Relaxed surfaces of Ti4TaC5 (I4/mmm)

Miller indices refer to the conventional cell with roughly a = 3.1 Å, c = 21.8 Å. A slab's termination, or an adsorbate's site, needn't be the most stable one. Unless it was free, the lattice is the bulk crystal's, which may come from another functional.

A (110) slab (25 C, 5 Ta and 20 Ti atoms), relaxed in r2SCAN:
50
Lattice="4.3638 0 0 -2.1819 10.881 0 0 0 23.6277" pbc="T T F"
C 2.182 0 7.397
C 0 2.197 7.43
C 2.182 8.684 7.43
Ta 0 0 7.543
C 2.182 4.357 7.45
C 0 6.525 7.45
Ti 2.182 2.221 7.551
Ti 0 4.367 7.562
Ti 2.182 6.514 7.562
Ti 0 8.66 7.551
C 0 0 9.595
C 2.182 2.198 9.622
C 0 4.358 9.628
C 2.182 6.523 9.628
C 0 8.683 9.622
Ta 2.182 0 9.673
Ti 0 2.244 9.67
Ti 2.182 4.369 9.666
Ti 0 6.512 9.666
Ti 2.182 8.637 9.67
Ta 0 0 11.814
C 2.182 0 11.814
C 0 2.204 11.814
Ti 2.182 2.246 11.814
Ti 0 4.372 11.814
C 2.182 4.362 11.814
C 0 6.519 11.814
Ti 2.182 6.509 11.814
Ti 0 8.635 11.814
C 2.182 8.677 11.814
C 0 0 14.033
Ta 2.182 0 13.954
Ti 0 2.244 13.958
C 2.182 2.198 14.006
C 0 4.358 13.999
Ti 2.182 4.369 13.962
Ti 0 6.512 13.962
C 2.182 6.523 13.999
Ti 2.182 8.637 13.958
C 0 8.683 14.006
Ta 0 0 16.084
Ti 2.182 2.221 16.077
Ti 0 4.367 16.065
Ti 2.182 6.514 16.065
Ti 0 8.66 16.077
C 2.182 0 16.23
C 0 2.197 16.198
C 2.182 4.357 16.178
C 0 6.525 16.178
C 2.182 8.684 16.198

A (110) slab with C3TaTi4 beyond the crystal's formula (48 C, 10 Ta and 40 Ti atoms), relaxed in r2SCAN:
98
Lattice="8.7277 0 0 -2.1819 10.881 0 0 0 23.6277" pbc="T T F"
C 6.548 0.016 7.405
C -0.027 2.217 7.387
C 4.391 2.218 7.383
C -0.022 6.497 7.418
C 4.385 6.5 7.415
C 2.185 8.688 7.424
C 6.545 8.679 7.432
C -0.001 10.877 7.393
Ti 6.546 2.071 7.539
C 2.182 4.355 7.469
Ta -2.161 10.871 7.549
Ta 2.164 10.867 7.549
Ti 2.185 2.182 7.558
Ti 0.138 4.37 7.556
Ti 4.228 4.371 7.555
Ti 2.182 6.556 7.57
Ti 6.547 6.653 7.555
Ti 0.017 8.676 7.559
Ti 4.347 8.673 7.559
C 2.183 2.194 9.621
C 6.545 2.197 9.604
C -0.005 4.359 9.612
C 4.369 4.358 9.608
C 2.181 6.529 9.631
C 6.547 6.522 9.617
C 0.004 8.682 9.627
C 4.362 8.681 9.622
C -2.179 10.878 9.596
C 2.18 10.88 9.599
Ta 2.186 0.003 9.681
Ti -0.005 2.246 9.661
Ti 4.371 2.251 9.66
Ti 2.183 4.369 9.688
Ti 6.547 4.373 9.73
Ti -0.006 6.511 9.655
Ti 4.371 6.511 9.658
Ti 2.18 8.634 9.68
Ti 6.548 8.652 9.689
Ta 4.36 10.866 9.682
Ta 0 0 11.814
Ta 4.364 0 11.814
C 6.546 0.003 11.814
C -0.002 2.205 11.806
Ti 2.184 2.245 11.811
C 4.366 2.204 11.806
Ti 6.544 2.236 11.813
Ti 0.008 4.361 11.814
C 2.181 4.362 11.819
Ti 4.357 4.372 11.818
C 6.546 4.362 11.795
C -0.001 6.519 11.833
Ti 2.189 6.509 11.81
C 4.364 6.519 11.809
Ti 6.538 6.52 11.814
Ti 0.002 8.645 11.815
Ti 4.362 8.636 11.817
C 2.18 8.677 11.822
C 6.548 8.676 11.822
C 0 10.878 11.814
Ta 2.185 0.015 13.945
Ti -0.003 2.229 13.939
Ti 4.365 2.247 13.948
Ti -0.001 6.508 13.898
Ti 4.362 6.512 13.939
Ta 4.36 10.878 13.947
C 4.365 0.001 14.029
C 8.725 0.003 14.031
C 2.184 2.2 14.006
C 6.542 2.199 14.001
C -0.002 4.359 14.011
Ti 2.175 4.37 13.97
C 4.365 4.352 13.997
Ti 6.552 4.37 13.973
C 2.176 6.523 14.019
C 6.55 6.522 14.016
Ti 2.175 8.63 13.967
Ti 6.551 8.635 13.967
C 0.001 8.684 14.024
C 4.362 8.687 14.006
Ta 4.382 0.014 16.079
Ta 8.707 0.01 16.078
Ti 2.199 2.208 16.069
Ti 6.528 2.205 16.068
Ti -0.001 4.228 16.073
Ti 4.364 4.325 16.058
Ti 2.317 6.51 16.073
Ti 6.408 6.511 16.071
Ti 4.361 8.699 16.07
Ti 0 8.81 16.089
C 6.547 0.004 16.235
C 0.001 2.202 16.195
C 4.361 2.193 16.204
C 2.16 4.381 16.213
C 6.568 4.384 16.209
C 4.363 6.526 16.159
C 2.155 8.663 16.245
C 6.573 8.664 16.241
C -0.002 10.865 16.223

A (110) slab with CTaTi4 beyond the crystal's formula (46 C, 10 Ta and 40 Ti atoms), relaxed in r2SCAN:
96
Lattice="8.7277 0 0 -2.1819 10.881 0 0 0 23.6277" pbc="T T F"
C 0 2.181 7.444
C 4.363 2.209 7.433
C 2.205 4.376 7.42
C 6.545 4.38 7.427
C -0.009 6.521 7.433
C 2.192 8.691 7.409
C 4.375 10.846 7.365
C -0.029 10.857 7.354
Ta 0.011 0.142 7.54
Ti 6.674 6.386 7.542
Ti 4.235 8.792 7.527
Ta 4.341 0.045 7.552
Ti 2.196 2.223 7.574
Ti 6.533 2.221 7.571
Ti 4.352 4.244 7.572
Ti 0.022 4.323 7.586
Ti 2.063 6.474 7.569
Ti 0.112 8.687 7.558
C 0 0.009 9.589
C 4.36 0.01 9.601
C 2.183 2.202 9.638
C 6.545 2.201 9.628
C 0.004 4.353 9.64
C 4.363 4.361 9.621
C 2.185 6.517 9.615
C 6.538 6.526 9.584
C -0.003 8.687 9.607
C 4.371 8.678 9.572
Ta 2.179 0.001 9.677
Ta 6.546 0.006 9.674
Ti 0.003 2.246 9.696
Ti 4.361 2.233 9.702
Ti 2.186 4.367 9.678
Ti 6.542 4.362 9.681
Ti -0.005 6.512 9.684
Ti 4.366 6.511 9.723
Ti 2.184 8.635 9.676
Ti 6.544 8.638 9.722
Ta 0 0 11.814
C 2.178 0.002 11.815
Ta 4.364 0 11.814
C 0.001 2.204 11.843
Ti 2.194 2.236 11.817
C 4.363 2.204 11.821
Ti 6.536 2.245 11.817
Ti -0.007 4.377 11.808
C 2.183 4.362 11.834
Ti 4.371 4.368 11.818
C 6.546 4.362 11.815
C 0 6.519 11.812
Ti 2.174 6.513 11.81
C 4.362 6.519 11.794
Ti 6.553 6.504 11.819
Ti 0.01 8.636 11.811
Ti 4.352 8.645 11.81
C 2.183 8.677 11.806
C 6.545 8.677 11.785
C 4.368 10.879 11.813
Ti 0.001 2.243 13.906
Ti 2.18 4.37 13.905
Ti 6.551 4.369 13.944
Ti 0.004 6.519 13.947
Ti 4.36 6.514 13.95
Ti 2.184 8.648 13.926
Ti 6.542 8.635 13.931
Ti 4.362 2.246 13.951
C 6.549 2.194 14.021
C 0.008 4.355 14.044
C 4.361 4.364 14.013
C 2.183 6.52 14.006
C 6.542 6.528 13.988
C 0.001 8.68 13.999
C 4.363 8.68 13.989
Ta -0.001 10.875 13.954
C 2.185 10.871 14.027
Ta 4.366 10.88 13.95
C 6.546 10.872 14.039
C 2.174 2.203 14.055
Ti 6.524 6.558 16.042
Ti 2.311 2.089 16.1
Ti 6.433 2.194 16.07
Ti 4.483 4.407 16.059
Ti -0.128 4.495 16.085
Ti 2.194 6.637 16.056
Ti 0.013 8.66 16.056
Ti 4.35 8.658 16.053
Ta 6.535 10.739 16.088
Ta 2.205 10.836 16.076
C 4.353 2.19 16.219
C 6.555 4.36 16.195
C 0.001 6.501 16.2
C 4.341 6.505 16.208
C 2.183 8.672 16.194
C 6.546 8.7 16.183
C 2.171 0.035 16.263
C 6.575 0.024 16.273

A (110) slab with CTaTi4 beyond the crystal's formula (46 C, 10 Ta and 40 Ti atoms), relaxed in r2SCAN:
96
Lattice="8.7277 0 0 -2.1819 10.881 0 0 0 23.6277" pbc="T T F"
C 6.553 0.014 7.394
C -0.024 2.231 7.405
C 4.395 2.215 7.379
Ti 0.17 4.363 7.449
C 2.184 4.352 7.443
C -0.024 6.464 7.447
C 4.393 6.495 7.417
C 2.183 8.683 7.409
C 6.551 8.673 7.424
C -0.001 10.875 7.378
Ti 6.562 2.086 7.549
Ti 4.242 4.368 7.538
Ti 0.022 8.685 7.546
Ta -2.159 10.856 7.539
Ta 2.171 10.87 7.545
Ti 2.183 2.179 7.564
Ti 2.185 6.55 7.582
Ti 6.559 6.633 7.569
Ti 4.352 8.667 7.553
C 0.005 0.008 9.598
C 2.167 2.213 9.618
C 6.566 2.214 9.602
C 4.362 4.357 9.618
C 2.166 6.509 9.63
C 6.57 6.503 9.634
Ti 0.01 6.609 9.643
C 0.007 8.671 9.625
C 4.364 8.675 9.617
C 2.182 10.878 9.597
Ti -0.004 2.133 9.651
Ti 4.367 2.222 9.668
Ti 2.265 4.363 9.682
Ti 6.439 4.355 9.702
Ti 4.359 6.526 9.654
Ti 2.196 8.655 9.688
Ti 6.536 8.683 9.681
Ta 0.019 10.871 9.685
Ta 4.348 10.86 9.686
Ti 6.554 6.509 11.711
Ta 0 0 11.814
C 2.179 0 11.812
Ta 4.364 0 11.814
C 6.549 0 11.815
C -0.004 2.213 11.793
C 4.363 2.201 11.806
Ti 6.551 2.244 11.796
Ti 2.174 2.257 11.802
C 2.167 4.362 11.808
Ti 4.36 4.378 11.829
C 6.561 4.366 11.79
C -0.015 6.515 11.838
Ti 2.186 6.503 11.798
C 4.379 6.519 11.819
Ti -0.005 8.637 11.831
Ti 4.372 8.624 11.826
C 2.183 8.68 11.821
C 6.55 8.668 11.834
Ti -0.008 4.372 11.917
Ta 2.197 0.021 13.941
Ta 6.527 0.01 13.943
Ti 0.009 2.199 13.947
Ti 4.35 2.226 13.94
Ti 0.106 6.526 13.926
Ti 4.281 6.518 13.946
C 4.363 0.004 14.031
C 2.182 2.207 14.01
C 6.539 2.21 14.003
Ti 6.535 4.272 13.985
C -0.024 4.378 13.994
Ti 2.187 4.355 13.974
C 4.38 4.372 13.998
C 2.184 6.524 14.01
C -0.02 8.667 14.025
Ti 2.179 8.659 13.96
C 4.379 8.669 14.01
Ti 6.55 8.748 13.977
C 6.541 10.873 14.029
Ti 4.361 4.331 16.046
Ta 4.374 0.011 16.082
Ta 8.705 0.025 16.089
Ti 2.193 2.214 16.074
Ti 6.524 2.196 16.082
Ti -0.013 4.248 16.059
Ti 2.304 6.513 16.09
Ti 4.363 8.702 16.063
Ti -0.016 8.795 16.079
C 6.547 0.007 16.249
C -0.005 2.209 16.204
C 4.362 2.198 16.218
C 2.153 4.386 16.211
C 6.57 4.417 16.181
C 4.362 6.529 16.185
Ti 6.376 6.518 16.179
C 2.151 8.666 16.248
C 6.57 8.65 16.223
C -0.008 10.867 16.234
